Relaxed structures from a DFT study of AlMe2Cl adsorbed on bare diamond(100), with symmetric dimers (2×1)

They can include metastable forms and reference structures, such as a clean host or a free molecule. Learned potentials proposed many of the starting structures, and made any amorphous part.

A slab (AlC130ClH22), relaxed in r2SCAN+rVV10 with the first 64 atoms held:
154
Lattice="10.0616 0 0 0 10.0616 0 0 0 28" pbc="T T F"
H 0.001 0.067 5
H 2.516 0.067 5
H 5.032 0.066 5
H 7.547 0.067 5
H 0.001 2.549 5.038
H 2.516 2.549 5.038
H 5.032 2.549 5.038
H 7.547 2.549 5.038
H 0 5.096 5.001
H 2.516 5.096 5.001
H 5.031 5.096 5.001
H 7.546 5.096 5.001
H 0 7.579 5.038
H 2.516 7.579 5.038
H 5.031 7.579 5.038
H 7.546 7.579 5.038
C 0.001 0.481 6.013
C 2.516 0.481 6.013
C 5.032 0.481 6.013
C 7.547 0.481 6.013
C 0.001 2.103 6.038
C 2.516 2.103 6.038
C 5.032 2.103 6.038
C 7.547 2.103 6.038
C 0.001 5.511 6.014
C 2.516 5.511 6.014
C 5.031 5.511 6.014
C 7.547 5.511 6.014
C 0 7.133 6.038
C 2.516 7.133 6.038
C 5.031 7.133 6.038
C 7.547 7.133 6.038
C 1.258 0.115 6.818
C 3.774 0.115 6.818
C 6.289 0.115 6.818
C 8.805 0.115 6.818
C 1.258 5.146 6.818
C 3.774 5.146 6.818
C 6.289 5.146 6.818
C 8.804 5.146 6.818
C 1.258 2.451 6.853
C 3.774 2.451 6.853
C 6.289 2.451 6.853
C 8.805 2.451 6.853
C 1.258 7.481 6.852
C 3.774 7.481 6.853
C 6.289 7.481 6.853
C 8.804 7.481 6.853
C 1.258 3.819 7.641
C 3.774 3.819 7.641
C 6.289 3.819 7.641
C 8.804 3.819 7.641
C 1.258 8.85 7.641
C 3.774 8.85 7.641
C 6.289 8.85 7.641
C 8.804 8.85 7.641
C 1.258 1.255 7.83
C 3.774 1.255 7.829
C 6.289 1.255 7.83
C 8.805 1.255 7.829
C 1.258 6.286 7.829
C 3.774 6.286 7.83
C 6.289 6.286 7.83
C 8.804 6.286 7.83
C -0.001 3.822 8.566
C 2.516 3.821 8.565
C 5.032 3.822 8.566
C 7.546 3.821 8.564
C 5.034 8.849 8.569
C 7.547 8.849 8.563
C 10.059 8.848 8.569
C 2.516 8.851 8.563
C 0.001 1.258 8.68
C 2.516 1.258 8.68
C 5.031 1.258 8.679
C 7.547 1.256 8.676
C 2.516 6.288 8.68
C 5.034 6.29 8.686
C 7.546 6.29 8.681
C 10.059 6.29 8.685
C -0.001 2.567 9.438
C 2.516 2.565 9.437
C 5.032 2.567 9.438
C 7.547 2.562 9.434
C 2.516 7.595 9.435
C 7.547 7.594 9.44
C 5.043 7.593 9.453
C 10.051 7.592 9.453
C 0.001 0.014 9.594
C 2.516 0.014 9.597
C 5.03 0.014 9.594
C 7.547 0.014 9.589
C 2.516 5.045 9.601
C 5.034 5.046 9.603
C 7.547 5.044 9.599
C 10.06 5.046 9.603
C 1.258 2.569 10.275
C 3.774 2.568 10.274
C 6.293 2.556 10.271
C 8.8 2.557 10.272
C 1.258 7.595 10.273
C 3.775 7.597 10.273
C 6.318 7.596 10.301
C 8.775 7.595 10.301
C 1.259 0.013 10.538
C 3.772 0.013 10.537
C 6.286 0.011 10.524
C 8.808 0.011 10.525
C 1.257 5.046 10.545
C 3.775 5.046 10.545
C 6.295 5.05 10.544
C 8.798 5.049 10.543
C 1.259 1.374 11.326
C 3.771 1.375 11.324
C 6.288 1.37 11.314
C 8.806 1.37 11.316
C 1.255 6.412 11.326
C 3.776 6.411 11.327
C 6.312 6.423 11.332
C 8.783 6.423 11.331
C 1.257 8.741 11.347
C 3.773 8.741 11.345
C 6.308 8.744 11.334
C 8.787 8.743 11.335
C 1.256 3.708 11.354
C 3.776 3.708 11.354
C 6.293 3.707 11.359
C 8.801 3.706 11.356
C 0 1.848 11.995
C 2.515 1.848 12.009
C 5.031 1.844 11.998
C 2.516 3.223 12.026
C 5.034 3.218 12.028
C 7.547 3.193 11.994
C 10.059 3.221 12.034
C 2.516 6.883 12.009
C 5.039 6.887 11.998
C 10.055 6.881 12.007
C 2.515 8.258 12.024
C 5.039 8.264 12.003
C 10.055 8.257 11.996
C 7.547 1.796 12.054
C 7.548 6.78 12.193
C 7.548 8.433 12.186
H 7.567 5.074 13.551
C 7.552 6.168 13.581
Al 7.516 9.579 13.828
H 6.658 6.466 14.132
H 8.438 6.49 14.133
H 5.025 0.028 14.229
Cl 9.427 9.927 14.665
C 5.928 10.027 14.839
H 6.054 0.919 15.357
H 5.749 9.261 15.601

A slab (AlC130ClH22), relaxed in r2SCAN+rVV10 with the first 64 atoms held:
154
Lattice="10.0616 0 0 0 10.0616 0 0 0 28" pbc="T T F"
H 0.001 0.067 5
H 2.516 0.067 5
H 5.032 0.066 5
H 7.547 0.067 5
H 0.001 2.549 5.038
H 2.516 2.549 5.038
H 5.032 2.549 5.038
H 7.547 2.549 5.038
H 0 5.096 5.001
H 2.516 5.096 5.001
H 5.031 5.096 5.001
H 7.546 5.096 5.001
H 0 7.579 5.038
H 2.516 7.579 5.038
H 5.031 7.579 5.038
H 7.546 7.579 5.038
C 0.001 0.481 6.013
C 2.516 0.481 6.013
C 5.032 0.481 6.013
C 7.547 0.481 6.013
C 0.001 2.103 6.038
C 2.516 2.103 6.038
C 5.032 2.103 6.038
C 7.547 2.103 6.038
C 0.001 5.511 6.014
C 2.516 5.511 6.014
C 5.031 5.511 6.014
C 7.547 5.511 6.014
C 0 7.133 6.038
C 2.516 7.133 6.038
C 5.031 7.133 6.038
C 7.547 7.133 6.038
C 1.258 0.115 6.818
C 3.774 0.115 6.818
C 6.289 0.115 6.818
C 8.805 0.115 6.818
C 1.258 5.146 6.818
C 3.774 5.146 6.818
C 6.289 5.146 6.818
C 8.804 5.146 6.818
C 1.258 2.451 6.853
C 3.774 2.451 6.853
C 6.289 2.451 6.853
C 8.805 2.451 6.853
C 1.258 7.481 6.852
C 3.774 7.481 6.853
C 6.289 7.481 6.853
C 8.804 7.481 6.853
C 1.258 3.819 7.641
C 3.774 3.819 7.641
C 6.289 3.819 7.641
C 8.804 3.819 7.641
C 1.258 8.85 7.641
C 3.774 8.85 7.641
C 6.289 8.85 7.641
C 8.804 8.85 7.641
C 1.258 1.255 7.83
C 3.774 1.255 7.829
C 6.289 1.255 7.83
C 8.805 1.255 7.829
C 1.258 6.286 7.829
C 3.774 6.286 7.83
C 6.289 6.286 7.83
C 8.804 6.286 7.83
C 2.519 3.819 8.569
C 5.035 3.817 8.569
C 7.544 3.817 8.569
C 10.059 3.818 8.569
C 0 8.852 8.565
C 2.515 8.852 8.563
C 5.032 8.852 8.562
C 7.547 8.852 8.562
C 2.518 1.26 8.684
C 5.033 1.26 8.683
C 7.545 1.26 8.684
C 10.06 1.259 8.684
C 0.001 6.288 8.68
C 2.516 6.288 8.68
C 5.031 6.288 8.677
C 7.547 6.287 8.677
C 2.527 2.564 9.45
C 0 7.596 9.437
C 2.515 7.596 9.436
C 5.031 7.597 9.434
C 7.547 7.594 9.433
C 5.043 2.56 9.453
C 7.536 2.56 9.455
C 10.051 2.562 9.451
C -0.001 0.014 9.599
C 2.516 0.014 9.597
C 5.032 0.013 9.593
C 7.546 0.012 9.594
C 0 5.045 9.596
C 2.517 5.045 9.597
C 5.031 5.046 9.589
C 7.546 5.045 9.589
C 1.259 2.566 10.273
C 3.803 2.567 10.299
C 6.289 2.561 10.32
C 8.775 2.565 10.302
C 1.258 7.598 10.273
C 3.773 7.599 10.27
C 6.29 7.593 10.267
C 8.803 7.592 10.271
C 1.258 0.015 10.541
C 3.775 0.017 10.533
C 6.292 0.018 10.53
C 8.8 0.017 10.537
C 1.259 5.044 10.538
C 3.775 5.043 10.533
C 6.286 5.038 10.517
C 8.805 5.042 10.53
C 1.259 1.379 11.322
C 3.792 1.383 11.314
C 6.29 1.385 11.32
C 8.783 1.387 11.322
C 1.26 3.71 11.345
C 3.793 3.708 11.343
C 6.29 3.703 11.317
C 8.785 3.713 11.344
C 1.259 6.406 11.326
C 3.773 6.407 11.321
C 6.287 6.402 11.313
C 8.805 6.402 11.32
C 3.774 8.742 11.348
C 6.29 8.741 11.347
C 1.257 8.74 11.352
C 8.803 8.739 11.352
C 2.525 1.849 11.998
C 10.056 1.853 11.997
C 2.525 3.227 12.009
C 10.056 3.231 12.007
C 0 6.877 12.004
C 2.517 6.88 12.007
C 5.031 6.881 11.996
C 7.545 6.857 12.021
C 7.545 8.24 12.004
C 2.517 8.256 12.022
C 5.033 8.256 12.02
C 10.06 8.252 12.026
C 5.037 1.732 12.13
C 7.539 1.732 12.168
C 5.037 3.361 12.182
C 7.544 3.382 12.161
H 5.008 1.28 13.121
H 7.505 0.04 13.559
C 7.591 1.131 13.567
C 5.085 3.965 13.598
H 4.587 4.941 13.616
Al 7.013 4.142 13.887
H 8.541 1.383 14.042
H 6.783 1.497 14.21
H 4.539 3.345 14.313
Cl 8.157 4.737 15.525

A slab (AlC130ClH22), relaxed in r2SCAN+rVV10 with the first 64 atoms held:
154
Lattice="10.0616 0 0 0 10.0616 0 0 0 28" pbc="T T F"
H 0.001 0.067 5
H 2.516 0.067 5
H 5.032 0.066 5
H 7.547 0.067 5
H 0.001 2.549 5.038
H 2.516 2.549 5.038
H 5.032 2.549 5.038
H 7.547 2.549 5.038
H 0 5.096 5.001
H 2.516 5.096 5.001
H 5.031 5.096 5.001
H 7.546 5.096 5.001
H 0 7.579 5.038
H 2.516 7.579 5.038
H 5.031 7.579 5.038
H 7.546 7.579 5.038
C 0.001 0.481 6.013
C 2.516 0.481 6.013
C 5.032 0.481 6.013
C 7.547 0.481 6.013
C 0.001 2.103 6.038
C 2.516 2.103 6.038
C 5.032 2.103 6.038
C 7.547 2.103 6.038
C 0.001 5.511 6.014
C 2.516 5.511 6.014
C 5.031 5.511 6.014
C 7.547 5.511 6.014
C 0 7.133 6.038
C 2.516 7.133 6.038
C 5.031 7.133 6.038
C 7.547 7.133 6.038
C 1.258 0.115 6.818
C 3.774 0.115 6.818
C 6.289 0.115 6.818
C 8.805 0.115 6.818
C 1.258 5.146 6.818
C 3.774 5.146 6.818
C 6.289 5.146 6.818
C 8.804 5.146 6.818
C 1.258 2.451 6.853
C 3.774 2.451 6.853
C 6.289 2.451 6.853
C 8.805 2.451 6.853
C 1.258 7.481 6.852
C 3.774 7.481 6.853
C 6.289 7.481 6.853
C 8.804 7.481 6.853
C 1.258 3.819 7.641
C 3.774 3.819 7.641
C 6.289 3.819 7.641
C 8.804 3.819 7.641
C 1.258 8.85 7.641
C 3.774 8.85 7.641
C 6.289 8.85 7.641
C 8.804 8.85 7.641
C 1.258 1.255 7.83
C 3.774 1.255 7.829
C 6.289 1.255 7.83
C 8.805 1.255 7.829
C 1.258 6.286 7.829
C 3.774 6.286 7.83
C 6.289 6.286 7.83
C 8.804 6.286 7.83
C -0.001 3.82 8.563
C 2.516 3.82 8.563
C 5.031 3.821 8.564
C 7.546 3.818 8.563
C 7.552 8.849 8.572
C 2.514 8.853 8.565
C 5.033 8.852 8.567
C 10.058 8.854 8.568
C 0.001 1.258 8.678
C 2.516 1.258 8.68
C 5.031 1.258 8.68
C 7.546 1.257 8.678
C 2.515 6.289 8.681
C 5.033 6.291 8.684
C 7.55 6.286 8.685
C 10.059 6.29 8.685
C 0 2.563 9.436
C 2.516 2.564 9.436
C 5.031 2.565 9.437
C 7.546 2.562 9.436
C 2.512 7.596 9.44
C 5.038 7.598 9.445
C 7.554 7.584 9.456
C 10.057 7.596 9.451
C 0 0.018 9.596
C 2.515 0.016 9.598
C 5.032 0.016 9.597
C 7.548 0.016 9.596
C 2.516 5.043 9.594
C 5.032 5.044 9.598
C 7.546 5.038 9.597
C 10.059 5.04 9.596
C 1.258 2.566 10.272
C 3.773 2.567 10.273
C 6.288 2.566 10.273
C 8.804 2.562 10.272
C 1.246 7.618 10.275
C 3.773 7.601 10.271
C 6.307 7.597 10.289
C 8.808 7.616 10.315
C 1.256 0.016 10.537
C 3.774 0.015 10.539
C 6.29 0.014 10.536
C 8.804 0.015 10.534
C 1.257 5.039 10.528
C 3.772 5.045 10.539
C 6.29 5.043 10.535
C 8.801 5.026 10.538
C 1.257 1.377 11.325
C 3.773 1.378 11.326
C 6.289 1.377 11.326
C 8.804 1.374 11.326
C 1.257 3.707 11.348
C 6.289 3.708 11.35
C 8.802 3.697 11.345
C 1.241 6.395 11.307
C 3.768 6.41 11.317
C 6.312 6.401 11.32
C 1.239 8.745 11.343
C 3.775 8.74 11.344
C 6.299 8.738 11.339
C 8.811 8.743 11.342
C 3.773 3.709 11.351
C 8.789 6.34 11.389
C 10.049 6.829 11.935
C 5.031 1.849 12.009
C 7.546 1.85 12.006
C 0 1.851 12.004
C 2.515 1.85 12.008
C 2.515 3.225 12.024
C 5.032 3.224 12.022
C 7.546 3.223 12.022
C 10.061 3.226 12.023
C 2.502 6.887 11.997
C 5.037 6.882 11.986
C 2.507 8.266 12.01
C 5.037 8.259 12.022
C 7.545 6.765 12.086
C 7.553 8.325 12.106
C 10.054 8.349 12.157
Cl 7.563 9.097 13.8
Al 9.961 8.584 14.183
H 9.153 6.169 14.423
H 0.219 1.046 14.634
H 1.741 0.184 14.779
C 0.669 0.117 14.995
H 0.748 6.312 15.023
C 9.835 6.811 14.997
H 9.459 6.828 16.024
H 0.567 0.102 16.084

A slab (AlC130ClH22), relaxed in r2SCAN+rVV10 with the first 64 atoms held:
154
Lattice="10.0616 0 0 0 10.0616 0 0 0 28" pbc="T T F"
H 0.001 0.067 5
H 2.516 0.067 5
H 5.032 0.066 5
H 7.547 0.067 5
H 0.001 2.549 5.038
H 2.516 2.549 5.038
H 5.032 2.549 5.038
H 7.547 2.549 5.038
H 0 5.096 5.001
H 2.516 5.096 5.001
H 5.031 5.096 5.001
H 7.546 5.096 5.001
H 0 7.579 5.038
H 2.516 7.579 5.038
H 5.031 7.579 5.038
H 7.546 7.579 5.038
C 0.001 0.481 6.013
C 2.516 0.481 6.013
C 5.032 0.481 6.013
C 7.547 0.481 6.013
C 0.001 2.103 6.038
C 2.516 2.103 6.038
C 5.032 2.103 6.038
C 7.547 2.103 6.038
C 0.001 5.511 6.014
C 2.516 5.511 6.014
C 5.031 5.511 6.014
C 7.547 5.511 6.014
C 0 7.133 6.038
C 2.516 7.133 6.038
C 5.031 7.133 6.038
C 7.547 7.133 6.038
C 1.258 0.115 6.818
C 3.774 0.115 6.818
C 6.289 0.115 6.818
C 8.805 0.115 6.818
C 1.258 5.146 6.818
C 3.774 5.146 6.818
C 6.289 5.146 6.818
C 8.804 5.146 6.818
C 1.258 2.451 6.853
C 3.774 2.451 6.853
C 6.289 2.451 6.853
C 8.805 2.451 6.853
C 1.258 7.481 6.852
C 3.774 7.481 6.853
C 6.289 7.481 6.853
C 8.804 7.481 6.853
C 1.258 3.819 7.641
C 3.774 3.819 7.641
C 6.289 3.819 7.641
C 8.804 3.819 7.641
C 1.258 8.85 7.641
C 3.774 8.85 7.641
C 6.289 8.85 7.641
C 8.804 8.85 7.641
C 1.258 1.255 7.83
C 3.774 1.255 7.829
C 6.289 1.255 7.83
C 8.805 1.255 7.829
C 1.258 6.286 7.829
C 3.774 6.286 7.83
C 6.289 6.286 7.83
C 8.804 6.286 7.83
C 0.001 3.82 8.564
C 2.516 3.821 8.565
C 5.031 3.82 8.564
C 7.547 3.82 8.563
C 5.035 8.85 8.57
C 2.516 8.852 8.565
C 7.547 8.853 8.564
C 10.058 8.85 8.57
C 0.001 1.257 8.68
C 2.516 1.258 8.681
C 5.031 1.258 8.68
C 7.547 1.259 8.679
C 2.516 6.289 8.681
C 5.033 6.289 8.684
C 7.547 6.29 8.681
C 10.06 6.289 8.684
C 0.001 2.564 9.437
C 2.516 2.564 9.438
C 5.031 2.564 9.437
C 7.547 2.564 9.436
C 2.516 7.597 9.437
C 7.546 7.597 9.439
C 5.039 7.59 9.45
C 10.054 7.591 9.45
C 0 0.016 9.599
C 2.517 0.015 9.6
C 5.032 0.016 9.599
C 7.546 0.018 9.595
C 0.001 5.043 9.597
C 2.516 5.045 9.6
C 5.031 5.043 9.597
C 7.546 5.042 9.595
C 1.258 2.567 10.274
C 3.774 2.568 10.275
C 6.289 2.568 10.273
C 8.804 2.567 10.273
C 1.257 7.594 10.274
C 3.776 7.592 10.276
C 6.312 7.604 10.294
C 8.78 7.606 10.293
C 1.259 0.015 10.542
C 3.775 0.015 10.543
C 6.288 0.016 10.535
C 8.804 0.016 10.535
C 1.258 5.044 10.542
C 3.774 5.044 10.541
C 6.289 5.04 10.534
C 8.804 5.04 10.534
C 1.259 1.378 11.329
C 3.775 1.378 11.33
C 6.289 1.377 11.328
C 8.803 1.377 11.327
C 6.288 3.707 11.348
C 8.805 3.706 11.349
C 1.255 6.408 11.324
C 3.78 6.409 11.322
C 6.293 6.399 11.321
C 8.798 6.397 11.325
C 6.308 8.747 11.343
C 8.783 8.749 11.345
C 1.258 3.708 11.352
C 3.774 3.709 11.352
C 1.259 8.741 11.35
C 3.777 8.741 11.353
C 0 1.851 12.007
C 2.517 1.852 12.011
C 5.033 1.856 12.003
C 7.546 1.854 12.004
C 0.001 3.226 12.026
C 2.516 3.226 12.025
C 5.032 3.23 12.032
C 7.546 3.229 12.029
C 2.517 6.878 12.007
C 5.04 6.864 12.023
C 10.054 6.877 12.009
C 5.043 8.25 11.991
C 2.518 8.252 12.026
C 10.052 8.258 11.995
C 7.543 6.81 12.053
C 7.546 8.404 12.175
H 7.532 6.263 13.176
Al 7.503 8.712 14.177
C 7.418 6.677 14.417
Cl 5.56 9.621 14.546
H 9.14 0.569 14.595
H 6.482 6.136 14.593
H 8.27 6.071 14.746
H 9.952 9.101 14.922
C 9.001 9.632 15.025
H 8.827 9.778 16.096

A slab (AlC130ClH22), relaxed in r2SCAN+rVV10 with the first 64 atoms held:
154
Lattice="10.0616 0 0 0 10.0616 0 0 0 28" pbc="T T F"
H 0.001 0.067 5
H 2.516 0.067 5
H 5.032 0.066 5
H 7.547 0.067 5
H 0.001 2.549 5.038
H 2.516 2.549 5.038
H 5.032 2.549 5.038
H 7.547 2.549 5.038
H 0 5.096 5.001
H 2.516 5.096 5.001
H 5.031 5.096 5.001
H 7.546 5.096 5.001
H 0 7.579 5.038
H 2.516 7.579 5.038
H 5.031 7.579 5.038
H 7.546 7.579 5.038
C 0.001 0.481 6.013
C 2.516 0.481 6.013
C 5.032 0.481 6.013
C 7.547 0.481 6.013
C 0.001 2.103 6.038
C 2.516 2.103 6.038
C 5.032 2.103 6.038
C 7.547 2.103 6.038
C 0.001 5.511 6.014
C 2.516 5.511 6.014
C 5.031 5.511 6.014
C 7.547 5.511 6.014
C 0 7.133 6.038
C 2.516 7.133 6.038
C 5.031 7.133 6.038
C 7.547 7.133 6.038
C 1.258 0.115 6.818
C 3.774 0.115 6.818
C 6.289 0.115 6.818
C 8.805 0.115 6.818
C 1.258 5.146 6.818
C 3.774 5.146 6.818
C 6.289 5.146 6.818
C 8.804 5.146 6.818
C 1.258 2.451 6.853
C 3.774 2.451 6.853
C 6.289 2.451 6.853
C 8.805 2.451 6.853
C 1.258 7.481 6.852
C 3.774 7.481 6.853
C 6.289 7.481 6.853
C 8.804 7.481 6.853
C 1.258 3.819 7.641
C 3.774 3.819 7.641
C 6.289 3.819 7.641
C 8.804 3.819 7.641
C 1.258 8.85 7.641
C 3.774 8.85 7.641
C 6.289 8.85 7.641
C 8.804 8.85 7.641
C 1.258 1.255 7.83
C 3.774 1.255 7.829
C 6.289 1.255 7.83
C 8.805 1.255 7.829
C 1.258 6.286 7.829
C 3.774 6.286 7.83
C 6.289 6.286 7.83
C 8.804 6.286 7.83
C 0 3.821 8.562
C 2.516 3.82 8.562
C 5.032 3.82 8.564
C 7.546 3.82 8.564
C 2.512 8.85 8.57
C 7.549 8.849 8.568
C 0.004 8.853 8.57
C 5.029 8.85 8.566
C 0.001 1.26 8.679
C 2.515 1.259 8.679
C 5.032 1.258 8.679
C 7.546 1.257 8.68
C 0.005 6.291 8.686
C 2.512 6.286 8.683
C 5.03 6.287 8.681
C 7.548 6.287 8.682
C 0 2.567 9.435
C 2.516 2.566 9.435
C 5.032 2.564 9.436
C 7.546 2.564 9.437
C 5.027 7.592 9.441
C 7.553 7.59 9.445
C 0.008 7.603 9.455
C 2.51 7.592 9.45
C 0 0.02 9.598
C 2.513 0.018 9.597
C 5.031 0.015 9.595
C 7.548 0.014 9.598
C 0.001 5.042 9.596
C 2.515 5.04 9.595
C 5.031 5.042 9.598
C 7.547 5.043 9.597
C 1.258 2.57 10.271
C 3.774 2.566 10.272
C 6.289 2.566 10.273
C 8.804 2.566 10.273
C 1.261 7.577 10.317
C 3.761 7.575 10.276
C 6.288 7.592 10.271
C 8.822 7.594 10.289
C 1.255 0.03 10.538
C 3.773 0.018 10.528
C 6.287 0.013 10.538
C 8.805 0.015 10.535
C 1.258 5.044 10.535
C 3.771 5.042 10.537
C 6.289 5.043 10.54
C 8.806 5.044 10.536
C 1.256 1.387 11.319
C 3.773 1.378 11.323
C 6.288 1.376 11.326
C 8.805 1.377 11.325
C 1.265 6.406 11.318
C 3.753 6.402 11.32
C 6.291 6.406 11.319
C 8.815 6.409 11.315
C 6.284 8.737 11.342
C 8.828 8.746 11.345
C 3.756 8.752 11.332
C 1.258 3.711 11.35
C 3.773 3.708 11.35
C 6.289 3.707 11.351
C 8.804 3.708 11.35
C 1.244 8.804 11.414
C 0 1.85 12.007
C 2.514 1.847 12.007
C 5.03 1.848 12.008
C 7.547 1.849 12.007
C 0 3.223 12.02
C 2.515 3.222 12.018
C 5.03 3.223 12.023
C 7.547 3.224 12.025
C 5.022 6.87 11.995
C 7.552 6.877 12.007
C 5.017 8.249 12.012
C 2.504 8.312 11.959
C 7.553 8.254 12.001
C 0.006 6.812 12.091
C 2.507 6.785 12.143
C 10.061 8.371 12.105
Cl 0.014 6.009 13.771
Al 2.413 6.514 14.165
H 1.604 8.926 14.448
H 2.655 3.993 14.678
H 4.223 4.777 14.651
C 3.181 4.908 14.961
C 2.284 8.271 15.011
H 3.258 8.77 15.051
H 1.905 8.233 16.036
H 3.18 4.966 16.053

A slab (AlC130ClH22), relaxed in r2SCAN+rVV10 with the first 64 atoms held:
154
Lattice="10.0616 0 0 0 10.0616 0 0 0 28" pbc="T T F"
H 0.001 0.067 5
H 2.516 0.067 5
H 5.032 0.066 5
H 7.547 0.067 5
H 0.001 2.549 5.038
H 2.516 2.549 5.038
H 5.032 2.549 5.038
H 7.547 2.549 5.038
H 0 5.096 5.001
H 2.516 5.096 5.001
H 5.031 5.096 5.001
H 7.546 5.096 5.001
H 0 7.579 5.038
H 2.516 7.579 5.038
H 5.031 7.579 5.038
H 7.546 7.579 5.038
C 0.001 0.481 6.013
C 2.516 0.481 6.013
C 5.032 0.481 6.013
C 7.547 0.481 6.013
C 0.001 2.103 6.038
C 2.516 2.103 6.038
C 5.032 2.103 6.038
C 7.547 2.103 6.038
C 0.001 5.511 6.014
C 2.516 5.511 6.014
C 5.031 5.511 6.014
C 7.547 5.511 6.014
C 0 7.133 6.038
C 2.516 7.133 6.038
C 5.031 7.133 6.038
C 7.547 7.133 6.038
C 1.258 0.115 6.818
C 3.774 0.115 6.818
C 6.289 0.115 6.818
C 8.805 0.115 6.818
C 1.258 5.146 6.818
C 3.774 5.146 6.818
C 6.289 5.146 6.818
C 8.804 5.146 6.818
C 1.258 2.451 6.853
C 3.774 2.451 6.853
C 6.289 2.451 6.853
C 8.805 2.451 6.853
C 1.258 7.481 6.852
C 3.774 7.481 6.853
C 6.289 7.481 6.853
C 8.804 7.481 6.853
C 1.258 3.819 7.641
C 3.774 3.819 7.641
C 6.289 3.819 7.641
C 8.804 3.819 7.641
C 1.258 8.85 7.641
C 3.774 8.85 7.641
C 6.289 8.85 7.641
C 8.804 8.85 7.641
C 1.258 1.255 7.83
C 3.774 1.255 7.829
C 6.289 1.255 7.83
C 8.805 1.255 7.829
C 1.258 6.286 7.829
C 3.774 6.286 7.83
C 6.289 6.286 7.83
C 8.804 6.286 7.83
C 2.516 3.821 8.566
C 5.034 3.82 8.568
C 7.547 3.826 8.562
C 10.06 3.821 8.568
C 0 8.85 8.565
C 2.516 8.851 8.566
C 5.031 8.85 8.565
C 7.547 8.851 8.564
C -0.001 1.257 8.682
C 2.516 1.258 8.682
C 5.032 1.256 8.682
C 7.547 1.258 8.68
C 0.001 6.288 8.681
C 2.516 6.289 8.681
C 5.031 6.289 8.682
C 7.547 6.29 8.68
C 2.516 2.566 9.438
C 5.034 2.558 9.443
C 7.547 2.569 9.433
C 10.059 2.56 9.444
C 0.001 7.595 9.438
C 2.516 7.595 9.438
C 5.031 7.595 9.438
C 7.546 7.595 9.437
C 0.001 0.013 9.599
C 2.516 0.014 9.601
C 5.03 0.012 9.599
C 7.546 0.012 9.598
C 0 5.046 9.602
C 2.516 5.046 9.602
C 5.032 5.046 9.602
C 7.546 5.049 9.599
C 1.258 2.564 10.276
C 3.775 2.561 10.278
C 6.302 2.584 10.274
C 8.791 2.589 10.275
C 1.259 7.598 10.275
C 3.773 7.599 10.277
C 6.289 7.599 10.275
C 8.804 7.598 10.274
C 1.257 0.013 10.543
C 3.774 0.013 10.543
C 6.289 0.005 10.538
C 8.804 0.006 10.538
C 1.259 5.046 10.544
C 3.775 5.046 10.546
C 6.29 5.047 10.543
C 8.802 5.049 10.543
C 1.254 1.377 11.326
C 3.78 1.378 11.325
C 6.288 1.353 11.337
C 8.8 1.355 11.337
C 6.297 3.709 11.344
C 1.259 6.41 11.33
C 3.775 6.41 11.331
C 6.288 6.41 11.33
C 8.803 6.411 11.329
C 6.287 8.734 11.349
C 8.805 8.735 11.349
C 1.26 3.709 11.353
C 3.776 3.708 11.355
C 8.793 3.715 11.352
C 1.258 8.739 11.353
C 3.775 8.739 11.353
C 7.544 1.858 11.914
C 2.517 1.847 12.01
C 5.038 1.836 12.032
C 10.054 1.85 12.015
C 2.518 3.22 12.028
C 5.038 3.217 12.002
C 10.057 3.225 12.005
C 0 6.884 12.008
C 2.517 6.883 12.013
C 5.033 6.89 12.002
C 7.545 6.887 12.006
C 0.001 8.258 12.028
C 2.516 8.257 12.026
C 5.031 8.262 12.037
C 7.546 8.261 12.029
C 7.544 3.288 12.134
H 9.095 5.596 14.076
Al 7.407 3.628 14.298
Cl 5.538 4.799 14.303
H 6.274 1.339 14.684
H 9.894 4.153 14.718
C 8.967 4.735 14.738
H 8.03 1.182 14.818
C 7.178 1.834 15.053
H 8.854 5.134 15.752
H 7.101 1.848 16.144
